Relaxed point defects in GaGeNaO4 (I-4)

Each is one defect in a periodic cell, named by the atoms that it adds and removes. Nearby atoms may have rearranged, and its site needn't be the most stable one. Unless it was free, the lattice is the bulk crystal's, which may come from another functional.

One interstitial H atom (Ga8Ge8HNa8O32, charge +1), loosely relaxed in r2SCAN:
57
Lattice="-10.2901 0 0 0 -10.2901 0 -5.145 -5.145 7.6037" pbc="T T T"
Na -2.614 -2.563 0.024
Ga -10.308 -5.142 0.091
Na -7.708 -2.631 0.119
O -4.315 -8.944 0.875
O -0.803 -6.619 0.915
O -6.001 -6.477 0.881
O -4.335 -3.816 0.941
O -5.962 -1.309 0.908
O -0.863 -1.395 0.956
O -9.395 -9.053 1.057
O -9.466 -3.831 1.075
H -8.713 -9.517 1.616
Ge -5.169 -7.722 1.817
Ge -5.151 -2.552 1.867
Ge -10.301 -7.695 2.031
Ge -10.309 -2.568 1.98
O -3.909 -12.041 2.832
O -6.434 -8.541 2.757
O -3.921 -6.917 2.776
O -6.427 -3.35 2.791
O -9.079 -11.925 2.863
O -11.478 -8.634 2.919
O -9.04 -6.854 2.895
O -11.509 -3.408 2.959
Na -5.126 -5.11 3.586
Na -5.16 -10.285 3.67
Ga -7.709 -12.776 3.794
Ga -2.614 -7.765 3.761
Ga -7.645 -7.649 3.833
Ga -2.623 -2.602 3.839
Na -10.256 -5.102 3.958
Na -10.316 -10.333 4.156
O -6.842 -11.447 4.735
O -3.479 -9.094 4.688
O -12.059 -6.406 4.671
O -6.782 -6.286 4.714
O -8.489 -8.991 4.761
O -3.48 -3.958 4.772
O -8.497 -3.824 4.792
O -12.112 -11.593 4.876
Ge -12.94 -10.268 5.708
Ge -7.685 -10.245 5.717
Ge -12.873 -5.197 5.659
Ge -7.651 -5.087 5.684
O -11.606 -14.635 6.55
O -9 -11.094 6.546
O -11.654 -9.42 6.584
O -8.899 -5.969 6.574
O -6.436 -14.575 6.705
O -14.131 -11.084 6.711
O -14.013 -6.022 6.74
O -6.528 -9.455 6.785
Na -12.75 -12.796 7.292
Na -7.75 -12.832 7.532
Ga -10.318 -10.267 7.548
Ga -5.174 -5.28 7.547
Ga -10.26 -5.153 7.521

One interstitial H atom (Ga8Ge8HNa8O32, charge -1), relaxed in r2SCAN:
57
Lattice="-10.2901 0 0 0 -10.2901 0 -5.145 -5.145 7.6037" pbc="T T T"
Ga -5.163 -5.057 0.028
Ga -10.276 -0.082 0.035
Ga -5.076 -10.255 0.095
Na -7.759 -2.477 0.406
O -0.902 -6.549 0.777
O -9.475 -8.97 0.944
O -4.215 -8.848 0.93
O -5.966 -6.455 0.937
O -9.395 -3.966 0.896
O -4.242 -3.736 0.938
O -0.905 -1.321 1.005
O -5.863 -1.275 1.112
H -1.466 -3.731 1.154
Ge -10.342 -7.697 1.815
Ge -10.541 -2.851 1.771
Ge -5.107 -7.663 1.9
Ge -5.036 -2.566 1.997
O -9.048 -1.924 2.478
O -9.076 -6.858 2.734
O -6.347 -8.562 2.794
O -11.546 -8.495 2.83
O -6.314 -3.459 2.841
O -3.949 -6.803 2.921
O -3.849 -12.054 3.027
Na -10.378 -10.489 3.38
O -11.225 -3.25 3.4
Ga -7.82 -2.653 3.601
Ga -7.761 -7.761 3.673
Ga -12.859 -7.654 3.814
Na -10.229 -5.187 3.866
Ga -12.764 -12.805 4.023
Na -5.163 -10.304 4.007
Na -5.134 -5.107 4.003
O -8.663 -9.132 4.53
O -7.039 -11.621 4.638
O -6.944 -6.476 4.729
O -12 -6.313 4.749
O -8.522 -3.949 4.729
O -3.406 -8.974 4.769
O -11.962 -11.361 4.87
O -3.382 -3.855 4.941
Ge -7.818 -10.32 5.533
Ge -7.699 -5.184 5.67
Ge -12.868 -10.16 5.785
Ge -12.82 -5.149 5.795
O -6.443 -9.501 6.297
O -14.155 -11.121 6.533
O -6.394 -14.678 6.553
O -8.982 -11.036 6.647
O -14.047 -6.043 6.705
O -8.939 -5.955 6.67
O -11.617 -14.615 6.79
O -11.721 -9.321 6.837
Na -7.719 -12.868 7.313
Na -7.686 -7.74 7.385
Ga -5.23 -10.277 7.49
Na -12.891 -12.813 7.582

One interstitial H atom (Ga8Ge8HNa8O32, atomic moments summing to 0.6 μB), loosely relaxed in r2SCAN:
57
Lattice="-10.2901 0 0 0 -10.2901 0 -5.145 -5.145 7.6037" pbc="T T T"
Na -7.71 -7.696 0.065
Na -7.712 -2.564 0.056
O -4.266 -8.909 0.92
O -0.846 -6.552 0.852
O -5.939 -6.45 0.939
O -4.279 -3.742 0.913
O -0.873 -1.376 0.928
O -9.455 -8.987 0.958
O -9.472 -3.807 0.958
O -5.966 -1.301 0.96
H -1.83 -4.337 1.483
Ge -10.303 -7.731 1.867
Ge -5.108 -7.69 1.885
Ge -10.307 -2.573 1.907
Ge -5.117 -2.539 1.893
O -9.058 -12.007 2.817
O -6.366 -8.542 2.794
O -9.063 -6.866 2.789
O -6.364 -3.413 2.798
O -3.914 -12.002 2.889
O -11.514 -8.537 2.867
O -3.911 -6.86 2.882
O -11.46 -3.368 2.987
Ga -7.72 -7.714 3.735
Ga -7.713 -2.578 3.741
Na -10.3 -10.282 3.774
Na -5.137 -10.251 3.841
Ga -12.852 -7.699 3.825
Na -10.268 -5.171 3.83
Na -5.154 -5.134 3.813
Ga -12.874 -12.831 3.863
O -6.876 -11.537 4.697
O -8.558 -9.058 4.684
O -6.893 -6.389 4.722
O -8.538 -3.911 4.717
O -12.014 -11.49 4.786
O -3.401 -9.04 4.77
O -12.012 -6.349 4.764
O -3.425 -3.911 4.767
Ge -7.701 -10.286 5.627
Ge -12.852 -10.258 5.737
Ge -12.86 -5.129 5.723
Ge -7.717 -5.149 5.674
O -6.405 -9.446 6.486
O -6.478 -14.622 6.629
O -8.915 -11.082 6.633
O -8.961 -5.965 6.623
O -11.636 -14.563 6.669
O -14.068 -11.11 6.692
O -11.615 -9.404 6.667
O -14.08 -5.995 6.667
Na -7.717 -12.862 7.487
Na -7.695 -7.737 7.453
Ga -10.279 -15.401 7.602
Ga -5.176 -10.283 7.589
Ga -10.259 -10.248 7.591
Ga -5.152 -5.172 7.6
